Relaxed structures from a DFT study of Re at the coincidence interface of Mo(110) with N-terminated WC-type TaN(0001)

They can include metastable forms and reference structures, such as a clean host or a free molecule. Learned potentials proposed many of the starting structures, and made any amorphous part.

A slab (Mo88N56ReTa42), relaxed in r2SCAN with the first 43 atoms held:
187
Lattice="0 7.7175 0 -13.6428 0 0 0 0 34.03" pbc="T T F"
Ta -7.311 0.34 13.397
Ta -13.247 1.516 13.412
Ta -2.503 2.002 13.376
Ta -5.38 2.527 13.371
Ta -8.296 3.112 13.43
Ta -0.578 4.255 13.393
Ta -3.467 4.739 13.373
Ta -6.343 5.292 13.394
Ta -12.262 6.477 13.447
Ta -1.54 6.986 13.381
Ta -4.421 7.488 13.366
Ta -10.272 0.92 13.471
Ta -11.268 3.704 13.487
Ta -9.288 5.874 13.455
N -6.949 1.996 14.668
N -7.91 4.771 14.691
N -5.987 6.945 14.685
N -8.869 7.511 14.684
N -12.034 0.483 14.808
N -1.248 0.929 14.797
N -4.09 1.382 14.767
N -9.873 2.564 14.752
N -13.005 3.226 14.801
N -2.207 3.646 14.785
N -5.044 4.138 14.751
N -0.305 5.943 14.792
N -3.147 6.373 14.777
N -10.993 5.407 14.867
Mo -2.553 1.939 16.229
Mo -5.4 2.187 16.242
Mo -0.736 4.326 16.245
Mo -3.5 4.634 16.224
Mo -1.613 6.983 16.233
Mo -4.436 7.294 16.222
Mo -13.432 1.659 16.27
Mo -9.119 4.539 16.331
Mo -6.352 4.677 16.347
Mo -12.505 6.724 16.314
Mo -10.798 1.793 16.408
Mo -8.129 2.03 16.39
Mo -9.86 7.12 16.394
Mo -7.203 7.239 16.376
Mo -11.783 4.179 16.456
N -1.132 0.951 6.517
N -4.056 1.508 6.498
N -6.983 2.058 6.526
N -12.827 3.149 6.547
N -2.106 3.71 6.507
N -5.032 4.265 6.503
N -7.957 4.811 6.543
N -0.158 5.909 6.531
N -3.081 6.468 6.5
N -6.008 7.02 6.512
N -11.854 0.39 6.557
N -9.905 2.597 6.564
N -10.88 5.351 6.565
N -8.932 7.562 6.555
Ta -2.457 2.038 7.53
Ta -5.387 2.59 7.528
Ta -3.433 4.795 7.524
Ta -6.365 5.345 7.542
Ta -1.482 6.996 7.541
Ta -4.41 7.552 7.522
Ta -7.344 0.381 7.557
Ta -10.271 0.921 7.598
Ta -13.181 1.476 7.572
Ta -8.321 3.134 7.576
Ta -11.241 3.676 7.6
Ta -0.509 4.237 7.557
Ta -9.297 5.886 7.591
Ta -12.211 6.434 7.588
N -1.173 0.915 9.124
N -4.109 1.458 9.104
N -7.05 2.009 9.132
N -2.151 3.668 9.114
N -5.091 4.213 9.109
N -8.025 4.767 9.15
N -0.197 5.879 9.14
N -3.129 6.421 9.106
N -6.071 6.968 9.118
N -11.9 0.367 9.166
N -9.968 2.568 9.173
N -12.867 3.125 9.156
N -10.934 5.325 9.175
N -8.999 7.525 9.162
Ta -7.361 0.352 10.521
Ta -13.203 1.473 10.536
Ta -2.483 2.011 10.494
Ta -5.409 2.554 10.494
Ta -8.336 3.112 10.542
Ta -0.533 4.226 10.519
Ta -3.458 4.762 10.489
Ta -6.385 5.311 10.509
Ta -1.508 6.977 10.504
Ta -4.433 7.515 10.487
Ta -10.284 0.916 10.566
Ta -11.256 3.676 10.572
Ta -9.31 5.872 10.559
Ta -12.229 6.434 10.555
N -4.101 1.441 11.929
N -2.164 3.663 11.944
N -5.073 4.197 11.937
N -3.132 6.407 11.933
N -6.044 6.954 11.939
N -11.914 0.385 12.007
N -1.191 0.92 11.956
N -7.022 2.002 11.95
N -9.959 2.572 12.016
N -12.885 3.145 11.994
N -8.001 4.765 11.974
N -10.94 5.336 12.027
N -0.217 5.893 11.974
N -8.982 7.523 11.99
Mo -0.846 0.585 18.501
Mo -6.303 0.711 18.497
Mo -3.576 0.69 18.474
Mo -1.766 3.198 18.497
Mo -7.24 3.28 18.495
Mo -4.483 3.28 18.481
Mo -13.588 5.703 18.544
Mo -8.166 5.827 18.526
Mo -2.666 5.807 18.48
Mo -5.397 5.855 18.481
Mo -11.8 0.552 18.596
Mo -9.06 0.66 18.605
Mo -12.709 3.114 18.619
Mo -9.973 3.193 18.622
Mo -10.878 5.728 18.61
Mo -2.69 1.948 20.732
Mo -5.415 1.979 20.744
Mo -6.314 4.549 20.749
Mo -3.604 4.538 20.727
Mo -4.506 7.117 20.743
Mo -1.793 7.087 20.747
Mo -13.614 1.922 20.772
Mo -10.866 1.918 20.813
Mo -8.126 1.94 20.784
Mo -11.788 4.486 20.814
Mo -9.029 4.499 20.797
Mo -0.886 4.508 20.764
Mo -12.703 7.06 20.785
Mo -9.949 7.064 20.799
Mo -7.216 7.098 20.764
Mo -11.789 0.64 23.002
Mo -9.038 0.648 23.008
Mo -3.615 0.644 22.982
Mo -0.884 0.644 22.988
Mo -6.331 0.655 23.001
Mo -12.701 3.214 23
Mo -9.952 3.21 23.023
Mo -7.224 3.231 23.017
Mo -4.51 3.225 22.973
Mo -1.799 3.22 22.97
Mo -13.616 5.789 22.991
Mo -10.87 5.787 23.01
Mo -8.138 5.793 23.011
Mo -5.421 5.796 22.986
Mo -2.7 5.796 22.975
Mo -13.613 1.938 25.224
Mo -10.873 1.927 25.236
Re -8.138 1.934 25.239
Mo -5.418 1.936 25.224
Mo -2.692 1.932 25.215
Mo -11.785 4.513 25.244
Mo -6.314 4.498 25.245
Mo -3.62 4.525 25.226
Mo -0.877 4.503 25.21
Mo -12.698 7.076 25.24
Mo -9.96 7.096 25.227
Mo -7.213 7.057 25.24
Mo -4.516 7.076 25.235
Mo -1.788 7.079 25.228
Mo -9.046 4.5 25.254
Mo -6.358 0.685 27.317
Mo -3.603 0.712 27.308
Mo -0.863 0.684 27.347
Mo -7.227 3.142 27.324
Mo -9.974 3.172 27.346
Mo -4.475 3.185 27.321
Mo -1.789 3.239 27.347
Mo -12.705 3.255 27.35
Mo -8.23 5.788 27.333
Mo -2.618 5.786 27.329
Mo -11.787 0.615 27.355
Mo -9.061 0.625 27.356
Mo -10.842 5.778 27.365
Mo -0.008 5.805 27.358

A slab (Mo88N56ReTa42), relaxed in r2SCAN with the first 43 atoms held:
187
Lattice="0 7.7175 0 -13.6428 0 0 0 0 34.03" pbc="T T F"
Ta -7.311 0.34 13.397
Ta -13.247 1.516 13.412
Ta -2.503 2.002 13.376
Ta -5.38 2.527 13.371
Ta -8.296 3.112 13.43
Ta -0.578 4.255 13.393
Ta -3.467 4.739 13.373
Ta -6.343 5.292 13.394
Ta -12.262 6.477 13.447
Ta -1.54 6.986 13.381
Ta -4.421 7.488 13.366
Ta -10.272 0.92 13.471
Ta -11.268 3.704 13.487
Ta -9.288 5.874 13.455
N -6.949 1.996 14.668
N -7.91 4.771 14.691
N -5.987 6.945 14.685
N -8.869 7.511 14.684
N -12.034 0.483 14.808
N -1.248 0.929 14.797
N -4.09 1.382 14.767
N -9.873 2.564 14.752
N -13.005 3.226 14.801
N -2.207 3.646 14.785
N -5.044 4.138 14.751
N -0.305 5.943 14.792
N -3.147 6.373 14.777
N -10.993 5.407 14.867
Mo -2.553 1.939 16.229
Mo -5.4 2.187 16.242
Mo -0.736 4.326 16.245
Mo -3.5 4.634 16.224
Mo -1.613 6.983 16.233
Mo -4.436 7.294 16.222
Mo -13.432 1.659 16.27
Mo -9.119 4.539 16.331
Mo -6.352 4.677 16.347
Mo -12.505 6.724 16.314
Mo -10.798 1.793 16.408
Mo -8.129 2.03 16.39
Mo -9.86 7.12 16.394
Mo -7.203 7.239 16.376
Mo -11.783 4.179 16.456
N -1.129 0.95 6.516
N -4.054 1.507 6.497
N -6.981 2.057 6.525
N -12.825 3.148 6.546
N -2.103 3.709 6.506
N -5.029 4.264 6.503
N -7.955 4.81 6.542
N -0.156 5.908 6.531
N -3.078 6.467 6.499
N -6.006 7.019 6.512
N -11.852 0.389 6.556
N -9.903 2.596 6.564
N -10.877 5.35 6.565
N -8.93 7.561 6.554
Ta -2.457 2.038 7.529
Ta -5.387 2.59 7.528
Ta -3.432 4.795 7.523
Ta -6.365 5.345 7.542
Ta -1.482 6.996 7.541
Ta -4.409 7.552 7.521
Ta -7.343 0.381 7.556
Ta -10.27 0.921 7.597
Ta -13.18 1.476 7.572
Ta -8.321 3.134 7.576
Ta -11.241 3.676 7.599
Ta -0.509 4.237 7.556
Ta -9.296 5.886 7.591
Ta -12.211 6.434 7.587
N -1.174 0.915 9.124
N -4.11 1.458 9.103
N -7.05 2.009 9.132
N -2.151 3.668 9.113
N -5.091 4.213 9.109
N -8.026 4.767 9.15
N -0.198 5.879 9.139
N -3.13 6.421 9.105
N -6.072 6.968 9.118
N -11.9 0.367 9.166
N -9.968 2.568 9.173
N -12.867 3.125 9.156
N -10.934 5.325 9.175
N -8.999 7.526 9.162
Ta -7.361 0.352 10.521
Ta -13.203 1.473 10.535
Ta -2.483 2.011 10.493
Ta -5.409 2.554 10.493
Ta -8.336 3.112 10.542
Ta -0.534 4.226 10.519
Ta -3.458 4.762 10.489
Ta -6.385 5.311 10.509
Ta -1.508 6.977 10.504
Ta -4.433 7.515 10.486
Ta -10.284 0.916 10.566
Ta -11.256 3.676 10.572
Ta -9.31 5.872 10.558
Ta -12.229 6.434 10.555
N -4.101 1.441 11.929
N -2.164 3.663 11.944
N -5.073 4.196 11.937
N -3.132 6.407 11.933
N -6.044 6.954 11.939
N -11.914 0.385 12.007
N -1.191 0.92 11.956
N -7.022 2.002 11.95
N -9.959 2.572 12.016
N -12.885 3.145 11.994
N -8.001 4.765 11.974
N -10.94 5.336 12.027
N -0.218 5.893 11.973
N -8.981 7.523 11.99
Mo -0.847 0.586 18.503
Mo -6.306 0.713 18.495
Mo -3.575 0.689 18.473
Mo -1.765 3.2 18.494
Mo -7.241 3.283 18.495
Mo -4.482 3.281 18.483
Mo -13.586 5.705 18.543
Mo -8.166 5.828 18.526
Mo -2.664 5.809 18.475
Mo -5.399 5.858 18.478
Mo -11.802 0.554 18.596
Mo -9.063 0.66 18.605
Mo -12.708 3.115 18.621
Mo -9.974 3.194 18.626
Mo -10.878 5.73 18.612
Mo -5.415 1.985 20.731
Mo -2.691 1.951 20.737
Mo -3.603 4.543 20.729
Mo -4.501 7.124 20.727
Mo -1.784 7.086 20.74
Mo -13.614 1.926 20.778
Mo -10.863 1.917 20.821
Mo -8.125 1.949 20.792
Mo -11.79 4.491 20.815
Mo -9.034 4.503 20.793
Mo -0.886 4.511 20.764
Mo -6.319 4.551 20.752
Mo -12.703 7.065 20.786
Mo -9.952 7.069 20.8
Mo -7.221 7.104 20.769
Mo -11.787 0.644 23.017
Mo -9.039 0.657 23.026
Mo -6.319 0.655 22.988
Mo -3.608 0.661 22.958
Mo -0.883 0.652 22.984
Mo -12.704 3.22 23.006
Mo -9.96 3.22 23.021
Mo -7.232 3.223 23.006
Mo -4.512 3.232 22.968
Mo -1.793 3.228 22.977
Mo -13.617 5.793 22.994
Mo -10.869 5.792 23.012
Mo -8.14 5.798 23.012
Mo -5.425 5.793 22.981
Mo -2.702 5.803 22.975
Mo -13.614 1.942 25.242
Mo -2.697 1.941 25.211
Mo -5.435 1.961 25.236
Mo -11.787 4.514 25.231
Mo -6.33 4.5 25.233
Mo -3.6 4.512 25.221
Mo -0.88 4.513 25.24
Mo -12.703 7.081 25.238
Mo -7.23 7.087 25.23
Mo -4.501 7.096 25.198
Mo -1.785 7.086 25.219
Mo -10.872 1.938 25.257
Mo -8.13 1.932 25.26
Mo -9.025 4.494 25.26
Mo -9.958 7.078 25.253
Re -5.409 5.853 27.23
Mo -9.041 0.568 27.328
Mo -6.296 0.612 27.346
Mo -3.619 0.65 27.338
Mo -10.053 3.231 27.348
Mo -4.468 3.252 27.339
Mo -8.115 5.802 27.338
Mo -11.804 0.613 27.359
Mo -0.895 0.68 27.354
Mo -12.666 3.208 27.369
Mo -1.84 3.231 27.353
Mo -13.608 5.766 27.355
Mo -10.882 5.779 27.362
Mo -2.704 5.832 27.356

A slab (Mo88N56ReTa42), relaxed in r2SCAN with the first 43 atoms held:
187
Lattice="0 7.7175 0 -13.6428 0 0 0 0 34.03" pbc="T T F"
Ta -7.311 0.34 13.397
Ta -13.247 1.516 13.412
Ta -2.503 2.002 13.376
Ta -5.38 2.527 13.371
Ta -8.296 3.112 13.43
Ta -0.578 4.255 13.393
Ta -3.467 4.739 13.373
Ta -6.343 5.292 13.394
Ta -12.262 6.477 13.447
Ta -1.54 6.986 13.381
Ta -4.421 7.488 13.366
Ta -10.272 0.92 13.471
Ta -11.268 3.704 13.487
Ta -9.288 5.874 13.455
N -6.949 1.996 14.668
N -7.91 4.771 14.691
N -5.987 6.945 14.685
N -8.869 7.511 14.684
N -12.034 0.483 14.808
N -1.248 0.929 14.797
N -4.09 1.382 14.767
N -9.873 2.564 14.752
N -13.005 3.226 14.801
N -2.207 3.646 14.785
N -5.044 4.138 14.751
N -0.305 5.943 14.792
N -3.147 6.373 14.777
N -10.993 5.407 14.867
Mo -2.553 1.939 16.229
Mo -5.4 2.187 16.242
Mo -0.736 4.326 16.245
Mo -3.5 4.634 16.224
Mo -1.613 6.983 16.233
Mo -4.436 7.294 16.222
Mo -13.432 1.659 16.27
Mo -9.119 4.539 16.331
Mo -6.352 4.677 16.347
Mo -12.505 6.724 16.314
Mo -10.798 1.793 16.408
Mo -8.129 2.03 16.39
Mo -9.86 7.12 16.394
Mo -7.203 7.239 16.376
Mo -11.783 4.179 16.456
N -1.129 0.949 6.517
N -4.053 1.506 6.498
N -6.981 2.056 6.526
N -12.824 3.147 6.547
N -2.103 3.708 6.507
N -5.029 4.263 6.503
N -7.955 4.809 6.543
N -0.155 5.907 6.531
N -3.077 6.466 6.499
N -6.005 7.019 6.512
N -11.851 0.388 6.557
N -9.903 2.596 6.564
N -10.877 5.349 6.565
N -8.93 7.561 6.554
Ta -2.456 2.037 7.529
Ta -5.387 2.59 7.528
Ta -3.432 4.795 7.524
Ta -6.365 5.344 7.542
Ta -1.482 6.996 7.541
Ta -4.409 7.551 7.521
Ta -7.343 0.38 7.556
Ta -10.27 0.921 7.597
Ta -13.18 1.476 7.572
Ta -8.32 3.133 7.576
Ta -11.241 3.676 7.6
Ta -0.508 4.236 7.557
Ta -9.296 5.885 7.591
Ta -12.21 6.433 7.588
N -1.174 0.915 9.124
N -4.11 1.458 9.104
N -7.05 2.009 9.132
N -2.151 3.669 9.113
N -5.091 4.213 9.109
N -8.026 4.767 9.15
N -0.198 5.879 9.139
N -3.13 6.421 9.106
N -6.072 6.968 9.118
N -11.9 0.367 9.166
N -9.968 2.568 9.173
N -12.867 3.125 9.156
N -10.934 5.325 9.175
N -8.999 7.526 9.162
Ta -7.361 0.352 10.521
Ta -13.203 1.473 10.536
Ta -2.483 2.011 10.494
Ta -5.409 2.554 10.493
Ta -8.336 3.112 10.542
Ta -0.534 4.226 10.519
Ta -3.458 4.762 10.489
Ta -6.385 5.311 10.509
Ta -1.508 6.977 10.504
Ta -4.433 7.515 10.487
Ta -10.284 0.916 10.566
Ta -11.256 3.676 10.572
Ta -9.31 5.872 10.559
Ta -12.229 6.434 10.555
N -4.101 1.441 11.929
N -2.164 3.663 11.944
N -5.073 4.197 11.937
N -3.132 6.407 11.933
N -6.044 6.954 11.939
N -11.914 0.385 12.007
N -1.191 0.92 11.956
N -7.023 2.002 11.95
N -9.959 2.572 12.016
N -12.885 3.145 11.994
N -8.001 4.765 11.974
N -10.94 5.336 12.027
N -0.218 5.893 11.973
N -8.982 7.523 11.99
Mo -0.845 0.588 18.501
Mo -6.303 0.715 18.491
Mo -3.573 0.689 18.474
Mo -1.765 3.2 18.497
Mo -7.239 3.284 18.492
Mo -4.481 3.282 18.48
Mo -13.588 5.705 18.545
Mo -8.165 5.829 18.524
Mo -2.661 5.807 18.475
Mo -5.397 5.857 18.476
Mo -11.801 0.553 18.597
Mo -9.06 0.663 18.606
Mo -12.705 3.115 18.621
Mo -9.974 3.197 18.624
Mo -10.877 5.731 18.613
Mo -5.414 1.986 20.739
Mo -2.683 1.959 20.735
Mo -3.598 4.546 20.73
Mo -4.493 7.127 20.726
Mo -1.782 7.09 20.745
Mo -13.614 1.927 20.78
Mo -10.866 1.921 20.819
Mo -8.128 1.941 20.781
Mo -11.795 4.49 20.812
Mo -9.032 4.502 20.796
Mo -0.877 4.515 20.764
Mo -6.314 4.551 20.756
Mo -12.698 7.067 20.79
Mo -9.952 7.065 20.802
Mo -7.212 7.103 20.768
Mo -11.786 0.648 23.014
Mo -3.602 0.65 22.958
Mo -9.037 0.664 23.007
Mo -6.316 0.661 22.978
Mo -0.878 0.652 22.991
Mo -12.697 3.22 23.013
Mo -9.962 3.229 23.01
Mo -7.218 3.247 23.003
Mo -4.499 3.222 22.964
Mo -1.794 3.228 22.988
Mo -13.614 5.798 23.004
Mo -10.864 5.797 23.022
Mo -8.139 5.815 23.004
Mo -5.422 5.792 22.977
Mo -2.689 5.799 22.967
Mo -8.133 1.936 25.183
Mo -5.437 1.969 25.208
Mo -2.695 1.965 25.206
Mo -9.011 4.479 25.248
Re -6.311 4.519 25.179
Mo -0.871 4.521 25.241
Mo -3.629 4.552 25.222
Mo -9.95 7.064 25.236
Mo -7.187 7.065 25.228
Mo -4.498 7.093 25.161
Mo -1.794 7.111 25.248
Mo -13.607 1.945 25.253
Mo -10.855 1.917 25.271
Mo -11.784 4.509 25.255
Mo -12.694 7.084 25.258
Mo -3.692 0.728 27.336
Mo -9.942 3.171 27.331
Mo -1.814 3.247 27.331
Mo -4.491 3.343 27.273
Mo -8.152 5.658 27.291
Mo -10.845 5.778 27.343
Mo -2.715 5.855 27.316
Mo -11.772 0.621 27.366
Mo -8.953 0.56 27.353
Mo -0.89 0.692 27.357
Mo -12.667 3.242 27.367
Mo -13.638 5.791 27.363
Mo -6.762 1.791 27.524
Mo -5.855 7.175 27.526

A slab (Mo88N56ReTa42), relaxed in r2SCAN with the first 43 atoms held:
187
Lattice="0 7.7175 0 -13.6428 0 0 0 0 34.03" pbc="T T F"
Ta -7.311 0.34 13.397
Ta -13.247 1.516 13.412
Ta -2.503 2.002 13.376
Ta -5.38 2.527 13.371
Ta -8.296 3.112 13.43
Ta -0.578 4.255 13.393
Ta -3.467 4.739 13.373
Ta -6.343 5.292 13.394
Ta -12.262 6.477 13.447
Ta -1.54 6.986 13.381
Ta -4.421 7.488 13.366
Ta -10.272 0.92 13.471
Ta -11.268 3.704 13.487
Ta -9.288 5.874 13.455
N -6.949 1.996 14.668
N -7.91 4.771 14.691
N -5.987 6.945 14.685
N -8.869 7.511 14.684
N -12.034 0.483 14.808
N -1.248 0.929 14.797
N -4.09 1.382 14.767
N -9.873 2.564 14.752
N -13.005 3.226 14.801
N -2.207 3.646 14.785
N -5.044 4.138 14.751
N -0.305 5.943 14.792
N -3.147 6.373 14.777
N -10.993 5.407 14.867
Mo -2.553 1.939 16.229
Mo -5.4 2.187 16.242
Mo -0.736 4.326 16.245
Mo -3.5 4.634 16.224
Mo -1.613 6.983 16.233
Mo -4.436 7.294 16.222
Mo -13.432 1.659 16.27
Mo -9.119 4.539 16.331
Mo -6.352 4.677 16.347
Mo -12.505 6.724 16.314
Mo -10.798 1.793 16.408
Mo -8.129 2.03 16.39
Mo -9.86 7.12 16.394
Mo -7.203 7.239 16.376
Mo -11.783 4.179 16.456
N -1.129 0.949 6.517
N -4.053 1.506 6.498
N -6.981 2.056 6.526
N -12.824 3.148 6.547
N -2.103 3.708 6.507
N -5.029 4.263 6.503
N -7.956 4.809 6.542
N -0.155 5.907 6.531
N -3.078 6.466 6.5
N -6.006 7.018 6.512
N -11.851 0.388 6.557
N -9.904 2.596 6.564
N -10.877 5.349 6.565
N -8.93 7.561 6.554
Ta -2.457 2.037 7.53
Ta -5.387 2.59 7.528
Ta -3.432 4.795 7.524
Ta -6.365 5.344 7.542
Ta -1.482 6.996 7.541
Ta -4.409 7.551 7.522
Ta -7.343 0.38 7.556
Ta -10.27 0.921 7.597
Ta -13.18 1.476 7.572
Ta -8.32 3.133 7.576
Ta -11.241 3.676 7.599
Ta -0.509 4.236 7.557
Ta -9.296 5.885 7.591
Ta -12.211 6.434 7.587
N -1.174 0.915 9.124
N -4.11 1.458 9.104
N -7.05 2.01 9.132
N -2.151 3.668 9.113
N -5.091 4.213 9.109
N -8.026 4.768 9.15
N -0.198 5.879 9.139
N -3.13 6.421 9.106
N -6.071 6.968 9.118
N -11.9 0.367 9.166
N -9.968 2.568 9.173
N -12.867 3.125 9.156
N -10.934 5.325 9.175
N -8.999 7.526 9.162
Ta -7.361 0.352 10.521
Ta -13.203 1.473 10.536
Ta -2.483 2.011 10.494
Ta -5.409 2.554 10.494
Ta -8.336 3.112 10.542
Ta -0.534 4.226 10.519
Ta -3.458 4.762 10.489
Ta -6.385 5.311 10.509
Ta -1.508 6.977 10.504
Ta -4.433 7.515 10.487
Ta -10.284 0.916 10.566
Ta -11.256 3.676 10.572
Ta -9.31 5.872 10.559
Ta -12.229 6.434 10.555
N -4.101 1.441 11.929
N -2.164 3.663 11.944
N -5.073 4.197 11.937
N -3.132 6.407 11.933
N -6.044 6.954 11.939
N -11.914 0.385 12.007
N -1.191 0.92 11.956
N -7.023 2.002 11.95
N -9.959 2.572 12.016
N -12.886 3.145 11.994
N -8.001 4.765 11.974
N -10.94 5.336 12.027
N -0.218 5.893 11.973
N -8.982 7.523 11.99
Mo -0.846 0.586 18.5
Mo -6.305 0.712 18.495
Mo -3.574 0.688 18.474
Mo -1.765 3.199 18.496
Mo -7.239 3.283 18.494
Mo -4.483 3.28 18.481
Mo -13.588 5.703 18.544
Mo -8.165 5.828 18.526
Mo -2.663 5.805 18.478
Mo -5.4 5.855 18.478
Mo -11.802 0.551 18.595
Mo -9.06 0.661 18.605
Mo -12.705 3.113 18.62
Mo -9.972 3.196 18.625
Mo -10.876 5.729 18.611
Mo -5.414 1.983 20.74
Mo -2.686 1.954 20.735
Mo -3.599 4.542 20.729
Mo -4.5 7.122 20.733
Mo -1.784 7.086 20.744
Mo -13.613 1.924 20.777
Mo -10.866 1.919 20.817
Mo -8.128 1.943 20.789
Mo -11.793 4.486 20.811
Mo -9.032 4.503 20.793
Mo -6.316 4.549 20.759
Mo -0.877 4.509 20.765
Mo -12.7 7.062 20.783
Mo -9.953 7.064 20.801
Mo -7.216 7.103 20.772
Mo -11.788 0.645 23.009
Mo -3.601 0.647 22.953
Mo -0.877 0.648 22.984
Mo -9.048 0.66 23.007
Mo -6.321 0.658 22.983
Mo -12.692 3.213 23.013
Mo -9.964 3.222 23.011
Mo -7.218 3.243 23.009
Mo -4.505 3.221 22.972
Mo -1.794 3.222 22.984
Mo -13.613 5.793 22.999
Mo -10.865 5.793 23.017
Mo -8.139 5.808 23.015
Mo -5.424 5.788 22.982
Mo -2.69 5.796 22.964
Mo -13.603 1.941 25.244
Mo -8.152 1.924 25.177
Mo -5.427 1.953 25.21
Mo -2.691 1.957 25.196
Mo -11.78 4.502 25.247
Mo -3.619 4.542 25.223
Mo -0.871 4.52 25.233
Mo -12.694 7.09 25.249
Mo -9.966 7.068 25.226
Mo -7.198 7.065 25.234
Mo -4.493 7.093 25.156
Mo -1.792 7.109 25.24
Re -10.861 1.91 25.268
Mo -9.027 4.471 25.252
Mo -6.316 4.506 25.267
Mo -3.682 0.712 27.339
Mo -9.945 3.149 27.322
Mo -1.803 3.239 27.338
Mo -4.41 3.296 27.31
Mo -8.251 5.703 27.33
Mo -10.86 5.778 27.348
Mo -2.711 5.863 27.311
Mo -11.781 0.619 27.361
Mo -8.978 0.572 27.351
Mo -0.887 0.686 27.353
Mo -12.663 3.239 27.35
Mo -13.638 5.783 27.355
Mo -6.758 1.786 27.509
Mo -5.881 7.178 27.522
